Computed properties of Ba3SrZr2S4Te4 (Amm2)

Ba3SrZr2S4Te4 was built from Ba2ZrS2Te2 (I4/mmm; itself a constructed crystal) by replacing 25% of the Ba by Sr in an ordered pattern.

Method
The geometry is from HSE06 (VASP, 520 eV cutoff) under symmetry constraints. Values from r2SCAN (VASP) follow a separate relaxation.

Computing times, on virtual CPUs of a shared AMD EPYC server
Method | k-points | One run
HSE06 (VASP) | 2×2×2 | 7.9 min on 16 CPUs
r2SCAN (VASP) | 4×4×4 | 3.2 min on 12 CPUs
SCAN0 (VASP) | 2×2×2 | 8.3 min on 16 CPUs
One run is the wall time to compute the 14-atom cell from scratch, at fixed geometry with those k-points, plus any analysis of its bands, orbitals and charges, which differs between methods. Semilocal runs correct the energies, forces and stresses of HSE06 (VASP) for a coarse k-mesh, and a single run's time leaves them out.

Spin-orbit coupling is left out of the properties listed below, though the crystal holds Te. The formation energy's elemental references include the S8 molecule. The HSE06 k-mesh is coarse, which can put its gap about 0.05 eV off.

Structure
data_Ba3SrZr2S4Te4
_symmetry_space_group_name_H-M 'Amm2'
_symmetry_Int_Tables_number 38
_cell_length_a 7.081
_cell_length_b 7.082
_cell_length_c 17.362
_cell_angle_alpha 90
_cell_angle_beta 90
_cell_angle_gamma 90
loop_
_atom_site_label
_atom_site_fract_x
_atom_site_fract_y
_atom_site_fract_z
S1 0.2486 0.2512 0.0007
Zr1 0 0 0.9995
Zr2 0.5 0 0.501
Te1 0 0 0.8297
Te2 0.5 0 0.3326
Te3 0.5 0 0.6681
Te4 0 0 0.1672
Sr1 0 0 0.6294
Ba1 0.5 0 0.1317
Ba2 0.5 0 0.8693
Ba3 0 0 0.3687

Stability
At 0 K, the machine-learned potential PET-OMat-S+D3(BJ) finds no imaginary vibration in a supercell of 56 atoms.

Properties
Property | Method and value
Band gap (eV) | HSE06 gives 0.60, r2SCAN gives 0.28
Formation energy (eV/atom) | HSE06 gives −1.906, r2SCAN gives −2.000
Volume per atom (Å³) | HSE06 gives 31.10, r2SCAN gives 31.44

In HSE06 the gap is direct in this ordered cell; the valence edge is mainly Te p; the conduction edge is mainly Zr d. SCAN0 typically makes a semiconductor's gap 0.7 eV too wide. The hybrid SCAN0 in the program VASP disagrees on the band gap, giving 1.46 eV. N12 typically makes a semiconductor's gap 0.9 eV too narrow. N12 in the program VASP disagrees on the band gap, giving 0.00 eV.